Relaxed structures: SnSb3Te6

Sheets with different numbers of (100) layers were taken from layered SnSb3Te6, stacked as in the bulk. Indices refer to the conventional cell of the ordered crystal (Cm). Each sheet stands free in vacuum, and its atoms and in-plane lattice relaxed.

SnSb3Te6 (Cm), relaxed in rVV10:
{"group": "Cm", "cell": {"a": 20.652, "b": 4.364, "c": 7.586, "beta": 97.35}, "sites": [["Sb", "2a", 0.1906, 0, 0.401], ["Sb", "2a", 0.1925, 0.5, 0.8998], ["Sb", "2a", 0.4917, 0, 0.5011], ["Sn", "2a", 0.4941, 0.5, 0.9991], ["Te", "2a", 0.0938, 0, 0.697], ["Te", "2a", 0.0944, 0.5, 0.1999], ["Te", "2a", 0.2767, 0.5, 0.5973], ["Te", "2a", 0.2768, 0, 0.0953], ["Te", "2a", 0.4089, 0.5, 0.3046], ["Te", "2a", 0.4098, 0, 0.8013]]}

A sheet of SnSb3Te6 (Cm), 1 layer, relaxed in r2SCAN+D3(BJ):
10
Lattice="4.2233 0 0 0 7.3753 0 0 0 20.534" pbc="T T F"
Te 2.112 1.238 6.594
Te 0 4.929 6.565
Sb 2.112 3.677 8.221
Sn 0 0.009 8.297
Te 0 2.47 10.28
Te 2.112 6.142 10.268
Sb 2.112 1.209 12.25
Sb 0 4.899 12.267
Te 2.112 3.656 13.97
Te 0 7.37 13.977

A sheet of SnSb3Te6 (Cm), 1 layer, relaxed in rVV10:
10
Lattice="4.3174 0 0 0 7.5101 0 0 0 20.534" pbc="T T F"
Te 2.159 1.262 6.507
Te 0 4.998 6.484
Sn 0 0.002 8.236
Sb 2.159 3.739 8.171
Te 0 2.522 10.283
Te 2.159 6.247 10.281
Sb 2.159 1.239 12.299
Sb 0 4.994 12.326
Te 0 0.008 14.051
Te 2.159 3.729 14.051

A sheet of SnSb3Te6 (Cm), 2 layers, relaxed in r2SCAN+D3(BJ):
20
Lattice="4.2409 0 0 0 7.3711 0 0 0 30.7784" pbc="T T F"
Te 0 4.895 6.547
Te 2.12 1.221 6.571
Sb 2.12 3.656 8.209
Sn 0 7.359 8.259
Te 2.12 6.134 10.247
Te 0 2.458 10.255
Sb 2.12 1.218 12.239
Sb 0 4.893 12.204
Te 2.12 3.667 13.941
Te 0 7.365 13.948
Te 2.12 6.202 16.838
Te 0 2.514 16.861
Sb 0 4.954 18.502
Sn 2.12 1.292 18.57
Te 0 0.058 20.55
Te 2.12 3.757 20.551
Sb 0 2.51 22.528
Sb 2.12 6.195 22.525
Te 2.12 1.293 24.241
Te 0 4.961 24.236

A sheet of SnSb3Te6 (Cm), 2 layers, relaxed in rVV10:
20
Lattice="4.3411 0 0 0 7.5337 0 0 0 30.7784" pbc="T T F"
Te 2.171 1.264 6.481
Te 0 4.989 6.467
Sb 2.171 3.736 8.159
Sn 0 7.523 8.191
Te 0 2.526 10.263
Te 2.171 6.272 10.269
Sb 0 5.011 12.244
Sb 2.171 1.258 12.296
Te 0 0.003 14.026
Te 2.171 3.76 14.028
Te 0 2.568 16.771
Te 2.171 6.318 16.755
Sn 2.171 1.307 18.518
Sb 0 5.05 18.454
Te 0 0.051 20.566
Te 2.171 3.839 20.555
Sb 0 2.563 22.579
Sb 2.171 6.327 22.576
Te 2.171 1.322 24.31
Te 0 5.07 24.312
